Relaxed crystal structures

Sc5InAl2O12 (P1), relaxed in r2SCAN:
{"group": "P1", "cell": {"a": 6.074, "b": 6.059, "c": 6.059, "alpha": 91.87, "beta": 91.95, "gamma": 91.8}, "sites": [["In", "1a", 0.2472, 0.4308, 0.937], ["Sc", "1a", 0.9375, 0.2477, 0.4305], ["Sc", "1a", 0.4326, 0.9391, 0.2477], ["Sc", "1a", 0.7526, 0.5706, 0.0634], ["Sc", "1a", 0.0645, 0.7543, 0.5667], ["Sc", "1a", 0.5716, 0.0618, 0.7512], ["Al", "1a", -0.0008, -0.0008, -0.0004], ["Al", "1a", 0.5033, 0.5014, 0.5001], ["O", "1a", 0.4333, 0.5825, 0.2043], ["O", "1a", 0.201, 0.4275, 0.5692], ["O", "1a", 0.579, 0.1994, 0.4266], ["O", "1a", 0.5789, 0.424, 0.7972], ["O", "1a", 0.8037, 0.5733, 0.422], ["O", "1a", 0.4244, 0.8022, 0.5733], ["O", "1a", 0.3003, 0.0819, 0.9565], ["O", "1a", 0.9517, 0.2963, 0.0891], ["O", "1a", 0.0905, 0.9583, 0.2996], ["O", "1a", 0.7002, 0.9111, 0.0413], ["O", "1a", 0.0358, 0.7022, 0.9079], ["O", "1a", 0.9115, 0.042, 0.6985]]}

AlZr3O3N3 (R-3), relaxed in r2SCAN:
{"group": "R-3", "cell": {"a": 8.903, "c": 10.454}, "sites": [["Zr", "18f", 0.0498, 0.2722, 0.209], ["Al", "3a", 0, 0, 0], ["Al", "3b", 0, 0, 0.5], ["N", "18f", 0.0232, 0.2133, 0.4023], ["O", "18f", 0.1805, 0.1514, 0.1148]]}

In3GaAl2O9 (Cm), relaxed in r2SCAN:
{"group": "Cm", "cell": {"a": 5.652, "b": 9.79, "c": 6.294, "beta": 107.41}, "sites": [["In", "2a", 0, 0, 0], ["In", "4b", -0.0001, 0.3318, -0.0003], ["Ga", "2a", 0.4992, 0, 0.4973], ["Al", "4b", 0.4989, 0.3334, 0.497], ["O", "2a", 0.3922, 0, 0.1746], ["O", "2a", 0.6057, 0, 0.8185], ["O", "4b", 0.3926, 0.3335, 0.1789], ["O", "4b", 0.6046, 0.3337, 0.8131], ["O", "2a", 0.153, 0, 0.4932], ["O", "4b", 0.1702, 0.3275, 0.4938]]}

AlZrO2N (R3m), relaxed in r2SCAN:
{"group": "R3m", "cell": {"a": 3.423, "c": 16.489}, "sites": [["Zr", "3a", 0, 0, 0], ["Al", "3a", 0, 0, 0.486], ["O", "3a", 0, 0, 0.367], ["O", "3a", 0, 0, 0.5992], ["N", "3a", 0, 0, 0.1344]]}

Ca2AlSbO6 (R3), relaxed in r2SCAN:
{"group": "R3", "cell": {"a": 5.264, "c": 15.224}, "sites": [["Ca", "3a", 0, 0, 0.362], ["Ca", "3a", 0, 0, 0.6342], ["Al", "3a", 0, 0, 0.1558], ["Sb", "3a", 0, 0, 0.8396], ["O", "9b", 0.3135, 0.0428, 0.2376], ["O", "9b", 0.6722, 0.946, 0.759]]}
